Relaxed point defects in Bi2OSe2 (P4/nmm)

Each is one defect in a periodic cell, named by the atoms that it adds and removes. Nearby atoms may have rearranged, and its site needn't be the most stable one. Unless it was free, the lattice is the bulk crystal's, which may come from another functional.

Fe in place of one Bi atom (Bi31FeO16Se32, charge -1, atomic moments summing to 3.7 μB), loosely relaxed in r2SCAN+rVV10:
80
Lattice="8.0802 8.0802 0 -8.0802 8.0802 0 0 0 14.6206" pbc="T T T"
Bi 1.01 1.01 1.219
Bi -3.028 5.05 1.178
Bi 1.012 5.053 1.196
Bi -3.028 9.091 1.192
Bi 1.013 9.091 1.192
Bi 5.051 9.091 1.195
Bi -3.028 13.131 1.177
Bi 1.012 13.128 1.196
Se -1.011 3.024 2.7
Se 3.015 3.021 2.694
Se -5.063 7.074 2.693
Se -1.014 7.071 2.678
Se 3.025 7.071 2.678
Se 7.072 7.076 2.698
Se -1.014 11.109 2.677
Se 3.025 11.109 2.678
Bi -5.054 7.079 5.345
Bi -1.003 7.065 5.319
Bi 3.045 7.068 5.32
Bi -5.054 11.098 5.345
Bi -1.002 11.111 5.319
Bi 3.044 11.109 5.318
Bi -0.982 3.017 5.352
Bi -0.981 15.162 5.352
Se -3.03 5.044 5.864
Se 1.014 5.058 5.869
Se -3.029 9.088 5.866
Se 1.009 9.087 5.856
Se 5.054 9.09 5.868
Se -3.027 13.129 5.862
Se 1.013 13.12 5.869
Se -7.062 9.09 6.016
Se -0.847 2.895 8.813
Se -1.004 7.068 8.787
Se 3.064 7.082 8.784
Se -5.152 7.185 8.836
Se -5.155 10.997 8.835
Se -1.004 11.112 8.788
Se 3.062 11.103 8.782
Se -0.85 15.287 8.81
Bi 0.983 4.993 9.297
Bi 5.004 5.025 9.255
Bi -3.073 5.074 9.256
Bi -3.092 9.09 9.298
Bi 0.994 9.09 9.298
Bi 5.095 9.091 9.296
Bi 0.982 13.192 9.298
Fe 0.913 1.008 9.447
Se -7.055 9.093 11.843
Se 5.044 5.046 11.913
Se -3.035 5.057 11.914
Se -3.028 9.091 11.949
Se 1.014 9.092 11.94
Se 5.055 9.092 11.948
Se 1.011 5.047 11.952
Se 1.013 13.137 11.952
Bi -0.979 3 13.35
Bi 2.994 2.998 13.348
Bi -5.085 7.104 13.348
Bi -1.023 7.062 13.377
Bi 3.038 7.06 13.378
Bi 7.101 7.102 13.351
Bi -1.023 11.12 13.377
Bi 3.039 11.122 13.378
O -1.003 1.011 14.614
O -3.03 3.029 14.596
O 1.007 3.024 14.603
O -1.008 5.048 14.608
O 3.027 5.051 14.611
O -7.072 7.077 14.602
O -3.03 7.073 14.597
O 1.008 7.07 14.602
O 5.05 7.072 14.595
O -5.056 9.091 14.616
O -1.008 9.091 14.614
O 3.032 9.091 14.614
O -3.03 11.108 14.597
O 1.008 11.111 14.601
O -1.008 13.133 14.608
O 3.028 13.131 14.611

Fe in place of one Bi atom (Bi31FeO16Se32, charge +1, atomic moments summing to 3.7 μB), loosely relaxed in r2SCAN+rVV10:
80
Lattice="8.0802 8.0802 0 -8.0802 8.0802 0 0 0 14.6206" pbc="T T T"
O -1.033 5.032 0.003
O 3.03 5.033 0.007
O -5.05 5.07 0.007
O -1.027 9.092 0.005
O 3.027 9.091 0.003
O -1.033 13.151 0.003
Bi 1.001 1.011 1.165
Bi 0.997 5.038 1.222
Bi -3.042 5.051 1.243
Bi 5.039 5.053 1.243
Bi -3.064 9.092 1.22
Bi 0.995 9.093 1.216
Bi 5.051 9.092 1.215
Bi 0.997 13.147 1.222
Se -1.013 3.012 2.725
Se 3.004 3.015 2.724
Se -5.077 7.084 2.724
Se -1.018 7.066 2.67
Se 3.02 7.066 2.673
Se 7.072 7.088 2.728
Se -1.019 11.113 2.67
Se 3.021 11.111 2.672
Bi -0.977 7.068 5.314
Bi 3.042 7.068 5.316
Bi -0.977 11.108 5.314
Bi 3.041 11.106 5.315
Bi -0.985 3.029 5.381
Bi -5.018 7.057 5.381
Bi -5.017 11.12 5.381
Bi -0.984 15.148 5.385
Se -2.991 5.035 5.884
Se 1.043 5.045 5.867
Se -2.99 9.088 5.856
Se 1.04 9.087 5.862
Se 5.075 9.088 5.879
Se -2.988 13.142 5.889
Se 1.044 13.129 5.866
Se -7.002 9.09 6.398
Se -5.06 7.104 8.749
Se -5.075 11.062 8.748
Se -0.854 2.891 8.765
Se -0.996 7.067 8.781
Se 3.065 7.058 8.785
Se -0.998 11.115 8.787
Se 3.065 11.122 8.784
Se -0.85 15.295 8.768
Fe 0.892 1.024 9.029
Bi 0.986 5.012 9.308
Bi 5 5.012 9.261
Bi -3.08 5.088 9.259
Bi -3.072 9.09 9.311
Bi 0.996 9.092 9.3
Bi 5.054 9.092 9.317
Bi 0.987 13.173 9.308
Se 1.007 1.016 11.292
Se 5.024 5.032 11.912
Se -3.054 5.068 11.912
Se 0.998 5.055 11.949
Se 0.998 9.089 11.947
Se 0.998 13.124 11.949
Se -3.031 9.09 11.95
Se 5.03 9.089 11.954
Bi -1.051 3.065 13.402
Bi 3.057 3.072 13.402
Bi -5.021 7.027 13.398
Bi 7.03 7.037 13.403
Bi -1.016 7.078 13.391
Bi 3.011 7.079 13.391
Bi -1.015 11.103 13.392
Bi 3.012 11.102 13.39
O -1.007 1.011 14.585
O -3.03 3.043 14.612
O 0.991 3.013 14.572
O -7.09 7.089 14.571
O -3.056 7.059 14.614
O 0.997 7.061 14.616
O 5.05 7.058 14.612
O -5.069 9.092 14.59
O -3.056 11.123 14.614
O 0.997 11.121 14.615

Fe in place of one Bi atom (Bi31FeO16Se32, charge +3, atomic moments summing to 4 μB), loosely relaxed in r2SCAN+rVV10:
80
Lattice="8.0802 8.0802 0 -8.0802 8.0802 0 0 0 14.6206" pbc="T T T"
O -3.045 3.08 0.01
O -1.061 5.049 0.029
Fe 0.93 1.087 0.408
Bi -3.109 5.135 1.12
Bi 1.026 5.128 1.134
Bi 5.02 5.073 1.136
Bi 4.974 9.073 1.129
Bi -3.105 9.142 1.183
Bi 0.958 9.148 1.246
Bi 0.967 13.199 1.181
Se -1.038 7.108 2.639
Se -1.044 11.139 2.645
Se 2.981 11.13 2.635
Se 3.014 7.094 2.664
Se 2.859 2.908 2.756
Se 7.193 7.242 2.774
Se -7.02 9.004 2.771
Se -5.119 7.133 2.874
Bi -1.001 7.085 5.277
Bi 3.029 7.078 5.316
Bi -1.008 11.114 5.295
Bi 2.995 11.1 5.272
Bi -5.036 11.096 5.44
Bi -0.992 15.15 5.472
Bi -5.005 7.035 5.59
Se -3.028 5.015 5.691
Se 0.983 5.037 5.791
Se 5.04 5.056 5.803
Se 0.985 9.088 5.849
Se 5.036 9.107 5.76
Se -3.019 9.092 5.913
Se 0.991 13.116 5.912
Bi -0.991 3.021 6.128
Se -7.061 9.073 6.114
Se -1.02 7.057 8.731
Se 3.017 7.07 8.685
Se -1.021 11.11 8.709
Se 3.016 11.117 8.727
Se 3.026 3.033 8.811
Se -5.052 7.061 8.823
Se 7.056 7.087 8.816
Se -1.016 3.027 8.937
Bi 5.045 5.049 9.288
Bi -3.093 5.087 9.327
Bi 1.043 5.123 9.311
Bi -7.035 9.051 9.337
Bi -3.006 9.113 9.295
Bi 0.962 9.108 9.279
Bi 4.946 9.055 9.307
Bi 0.956 13.101 9.296
Se -3.069 5.088 11.947
Se 0.981 5.113 11.935
Se 5.022 5.082 11.932
Se -3.019 9.121 11.946
Se 4.983 9.122 11.934
Se 0.975 13.127 11.945
Se 0.987 1.044 11.98
Se 0.98 9.114 11.951
Bi 3.003 3.063 13.337
Bi -5.11 7.135 13.346
Bi 2.976 7.125 13.331
Bi 7.035 7.092 13.337
Bi -1.083 3.105 13.385
Bi -1.048 7.153 13.367
Bi -1.03 11.134 13.364
Bi 2.963 11.151 13.368
O -1.027 1.059 14.571
O 0.967 3.047 14.56
O -5.082 5.112 14.613
O 3.005 5.073 14.608
O -7.116 7.148 14.558
O -3.095 7.099 14.605
O 0.986 7.073 14.596
O 5.027 7.1 14.6
O -5.125 9.132 14.567
O -1.058 9.123 14.617
O 3.023 9.112 14.608
O -3.085 11.156 14.606
O 0.974 11.159 14.608
O -1.055 13.185 14.612

Fe in place of one Bi atom (Bi31FeO16Se32, charge -3, atomic moments summing to 3.7 μB), loosely relaxed in r2SCAN+rVV10:
80
Lattice="8.0802 8.0802 0 -8.0802 8.0802 0 0 0 14.6206" pbc="T T T"
O -1.005 1.011 0.016
O 1.012 3.03 0.007
O -7.067 7.072 0.007
O -5.055 9.091 0.015
Bi 1.012 1.011 1.238
Bi -3.025 5.054 1.181
Bi 1.017 5.061 1.205
Bi -3.021 9.091 1.201
Bi 1.016 9.091 1.197
Bi 5.053 9.091 1.204
Bi -3.025 13.128 1.18
Bi 1.017 13.12 1.206
Se -1.027 3.036 2.699
Se 3.025 3.04 2.693
Se -5.058 7.058 2.696
Se -1.021 7.069 2.692
Se 3.016 7.071 2.698
Se 7.054 7.061 2.697
Se -1.023 11.106 2.694
Se 3.015 11.106 2.698
Bi -1.011 2.998 5.366
Bi -5.041 7.099 5.365
Bi -1.007 7.062 5.355
Bi 3.026 7.064 5.364
Bi 7.069 7.097 5.366
Bi -5.043 11.079 5.363
Bi -1.005 11.115 5.356
Bi 3.026 11.111 5.363
Se 1.004 1.007 5.816
Se -3.04 5.045 5.903
Se 0.996 5.022 5.879
Se 5.041 5.049 5.903
Se -2.997 9.09 5.88
Se 0.997 9.088 5.871
Se 5.005 9.086 5.875
Se 1.002 13.155 5.878
Se -0.794 2.781 8.754
Se -1.022 7.064 8.78
Se 3.043 7.06 8.781
Se -5.256 7.304 8.753
Se 7.285 7.316 8.756
Se -5.253 10.884 8.752
Se -1.021 11.117 8.779
Se 3.045 11.121 8.782
Bi 1 4.937 9.258
Bi 5.037 5.046 9.271
Bi -3.042 5.058 9.271
Bi -3.077 9.09 9.254
Bi 1.012 9.09 9.266
Bi 5.078 9.089 9.254
Bi 1.003 13.247 9.258
Fe -7.063 9.092 9.456
Se 1.023 5.014 11.932
Se -3.014 5.054 11.936
Se -7.051 9.092 11.916
Se -3.033 9.094 11.932
Se 1.024 9.092 11.925
Se 5.084 9.094 11.93
Se -3.013 13.136 11.936
Se 1.024 13.169 11.932
Bi -0.963 2.992 13.348
Bi 2.971 2.982 13.342
Bi -5.108 7.119 13.342
Bi -0.961 15.193 13.347
Bi -1.027 7.058 13.381
Bi 3.045 7.057 13.381
Bi -1.027 11.124 13.381
Bi 3.045 11.125 13.381
O -1.002 5.056 14.613
O 3.023 5.057 14.614
O -3.019 7.078 14.601
O 1.014 7.071 14.602
O 5.049 7.078 14.601
O -1.009 9.091 14.614
O 3.033 9.091 14.615
O -3.019 11.103 14.601
O 1.014 11.11 14.602
O 5.048 11.104 14.601
O -1.002 13.126 14.613
O 3.022 13.124 14.615

Fe in place of one Bi atom (Bi31FeO16Se32, atomic moments summing to 4.5 μB), loosely relaxed in r2SCAN+rVV10:
80
Lattice="8.0802 8.0802 0 -8.0802 8.0802 0 0 0 14.6206" pbc="T T T"
Bi 1.007 1.01 1.201
Bi -3.033 5.05 1.214
Bi 1.006 5.05 1.209
Bi 5.048 5.051 1.215
Bi -3.037 9.09 1.21
Bi 1.005 9.09 1.203
Bi 5.047 9.09 1.206
Bi 1.006 13.131 1.209
Se -1.012 3.022 2.699
Se 3.014 3.025 2.69
Se -5.065 7.073 2.69
Se -1.014 7.064 2.672
Se 3.025 7.068 2.672
Se 7.073 7.079 2.7
Se -1.014 11.113 2.671
Se 3.027 11.11 2.673
Bi -5.034 7.076 5.339
Bi -1.003 7.066 5.314
Bi 3.06 7.068 5.325
Bi -5.034 11.105 5.341
Bi -1.003 11.115 5.314
Bi 3.059 11.111 5.324
Bi -0.982 3.02 5.355
Bi -0.981 15.16 5.353
Se -3.005 5.043 5.87
Se 1.025 5.054 5.86
Se -3.016 9.09 5.86
Se 1.021 9.09 5.851
Se 5.074 9.091 5.866
Se -3.004 13.138 5.871
Se 1.028 13.127 5.86
Se -7.031 9.09 5.997
Se -0.822 2.852 8.819
Se -1.008 7.07 8.792
Se 3.057 7.07 8.79
Se -5.147 7.172 8.806
Se -5.149 11.007 8.807
Se -1.009 11.114 8.792
Se 3.055 11.116 8.789
Se -0.822 15.328 8.796
Bi 0.973 4.994 9.306
Bi 4.977 5.004 9.256
Bi -3.103 5.097 9.255
Bi -3.087 9.092 9.307
Bi 1.004 9.092 9.294
Bi 5.074 9.091 9.305
Bi 0.972 13.188 9.304
Fe 0.913 1.009 9.396
Se -7.054 9.093 11.705
Se 5.035 5.035 11.904
Se -3.046 5.068 11.902
Se 1.004 5.055 11.949
Se -3.022 9.092 11.945
Se 1.007 9.09 11.934
Se 5.04 9.088 11.943
Se 1.003 13.122 11.948
Bi -1.013 3.032 13.39
Bi 3.03 3.034 13.39
Bi -5.05 7.066 13.389
Bi -1.017 7.069 13.383
Bi 3.028 7.069 13.381
Bi 7.067 7.068 13.39
Bi -1.016 11.111 13.384
Bi 3.028 11.111 13.38
O -1.004 1.01 14.604
O -3.029 3.035 14.599
O 1 3.021 14.592
O -1.02 5.04 14.612
O 3.03 5.042 14.616
O -5.05 5.058 14.615
O -7.079 7.079 14.592
O -3.043 7.067 14.602
O 1.005 7.066 14.604
O 5.051 7.065 14.6
O -5.059 9.09 14.608
O -1.015 9.09 14.619
O 3.03 9.09 14.616
O -3.043 11.114 14.603
O 1.005 11.114 14.605
O -1.019 13.14 14.612

Fe in place of one Bi atom (Bi31FeO16Se32, charge +2, atomic moments summing to 3 μB), loosely relaxed in r2SCAN+rVV10:
80
Lattice="8.0802 8.0802 0 -8.0802 8.0802 0 0 0 14.6206" pbc="T T T"
O -1.039 1.046 0.027
O -3.052 3.054 0.029
O -1.037 5.024 0.043
O 3.024 5.02 0.045
O -5.049 5.079 0.015
O 0.994 7.071 0.037
O -5.043 9.121 0.035
O -1.028 9.13 0.027
O 3.021 9.133 0.027
O -3.041 11.126 0.03
O -1.038 13.152 0.01
O -2.999 7.074 0.064
O 4.979 7.072 0.063
Bi 0.991 1.02 1.198
Bi 0.991 9.113 1.245
Bi 0.993 13.171 1.192
Bi 0.99 5.045 1.264
Bi -3.04 5.073 1.311
Bi 5.023 5.077 1.311
Bi -3.063 9.106 1.317
Bi 5.04 9.104 1.316
Se -5.053 7.097 2.682
Se -1.007 7.079 2.702
Se 3.003 7.078 2.706
Se 7.037 7.093 2.658
Se -1.023 11.12 2.684
Se 3.018 11.116 2.686
Se -1.022 3.019 2.763
Se 3.005 3.02 2.759
Bi -4.963 7.071 5.339
Bi 7.041 7.076 5.318
Bi -1 11.087 5.323
Bi 3.072 11.081 5.326
Bi -0.991 3.028 5.427
Bi -0.968 7.063 5.356
Bi 3.035 7.064 5.365
Bi -5.011 11.123 5.42
Se 1.051 13.147 5.723
Se -2.978 5.021 5.904
Se 1.045 5.033 5.905
Se -2.974 9.092 5.883
Se 1.044 9.093 5.893
Se 5.066 9.086 5.888
Se -2.995 13.124 5.895
Se -7.004 9.041 6.256
Se 7.146 7.146 8.449
Se -5.012 7.119 8.517
Se -0.8 2.776 8.836
Se -0.982 7.043 8.802
Se 3.06 7.033 8.805
Fe -7.133 8.791 8.779
Se -0.975 11.111 8.843
Se 3.087 11.098 8.839
Bi 0.993 13.216 8.789
Se -5.088 10.996 8.859
Bi 0.986 4.948 9.327
Bi -3.001 5.023 9.282
Bi 4.948 4.964 9.29
Bi -3.033 9.083 9.322
Bi 1.015 9.059 9.325
Bi 5.05 9.081 9.328
Se -7.113 8.444 11.093
Se 0.993 14.111 11.471
Se -3.048 5.089 11.926
Se 5.021 5.06 11.943
Se 0.997 5.028 11.975
Se -3.024 9.08 11.966
Se 1.003 9.11 11.968
Se 5.016 9.085 11.971
Bi -1.011 7.082 13.416
Bi 2.994 7.08 13.413
Bi -1.071 3.09 13.461
Bi 3.065 3.098 13.456
Bi -4.943 7.083 13.498
Bi 6.932 7.083 13.497
Bi -1.081 11.074 13.46
Bi 3.067 11.071 13.459
O 0.988 3.008 14.6
O -7.09 7.112 14.568
O 0.995 11.168 14.597

Fe in place of one Bi atom (Bi31FeO16Se32, charge -2, atomic moments summing to 3 μB), loosely relaxed in r2SCAN+rVV10:
80
Lattice="8.0802 8.0802 0 -8.0802 8.0802 0 0 0 14.6206" pbc="T T T"
O -1.006 1.01 0.011
O 1.009 3.03 0.002
O -7.071 7.07 0.002
O -5.055 9.09 0.012
Bi 1.009 1.01 1.227
Bi -3.028 5.052 1.175
Bi 1.013 5.055 1.199
Bi -3.027 9.09 1.195
Bi 1.012 9.09 1.189
Bi 5.052 9.09 1.197
Bi -3.028 13.129 1.174
Bi 1.013 13.126 1.199
Se -1.02 3.036 2.701
Se 3.025 3.036 2.694
Se -5.056 7.063 2.694
Se -1.019 7.069 2.697
Se 3.026 7.067 2.698
Se 7.059 7.061 2.7
Se -1.02 11.109 2.696
Se 3.026 11.108 2.698
Bi -1.014 7.066 5.342
Bi 3.045 7.067 5.342
Bi -1.014 11.113 5.341
Bi 3.043 11.113 5.342
Bi -0.985 3.021 5.36
Bi 3.016 3.019 5.351
Bi -5.063 7.078 5.351
Bi -0.988 15.158 5.359
Se 1.006 1.007 5.842
Se 5.039 5.046 5.895
Se -3.039 5.051 5.894
Se 1.006 5.069 5.863
Se -3.047 9.09 5.855
Se 1.004 9.088 5.856
Se 5.052 9.092 5.858
Se 1.004 13.112 5.862
Se -0.764 2.785 8.745
Se 7.316 7.32 8.744
Se -1.032 7.077 8.797
Se 3.056 7.082 8.798
Se -5.283 7.311 8.752
Se -5.281 10.872 8.751
Se -1.033 11.103 8.795
Se 3.055 11.105 8.799
Bi 0.998 4.933 9.273
Bi 5.043 5.046 9.288
Bi -3.034 5.055 9.287
Bi -3.097 9.089 9.273
Bi 1.005 9.091 9.283
Bi 5.122 9.092 9.274
Bi 0.996 13.25 9.274
Fe -7.064 9.093 9.487
Se -3.018 5.049 11.945
Se 1.016 5.024 11.94
Se -7.055 9.091 11.93
Se -3.038 9.09 11.939
Se 1.021 9.093 11.932
Se 5.069 9.093 11.94
Se -3.018 13.136 11.946
Se 1.018 13.154 11.941
Bi -0.967 2.991 13.34
Bi 2.975 2.985 13.339
Bi -5.104 7.115 13.339
Bi -0.966 15.191 13.34
Bi -1.028 7.057 13.379
Bi 3.044 7.056 13.38
Bi -1.029 11.124 13.379
Bi 3.044 11.125 13.381
O -1.002 5.056 14.614
O 3.022 5.058 14.616
O -3.023 7.08 14.6
O 1.009 7.074 14.603
O 5.046 7.078 14.601
O -1.007 9.09 14.617
O 3.031 9.09 14.619
O -3.023 11.101 14.599
O 1.009 11.107 14.603
O 5.046 11.103 14.601
O -1.001 13.125 14.613
O 3.023 13.123 14.616
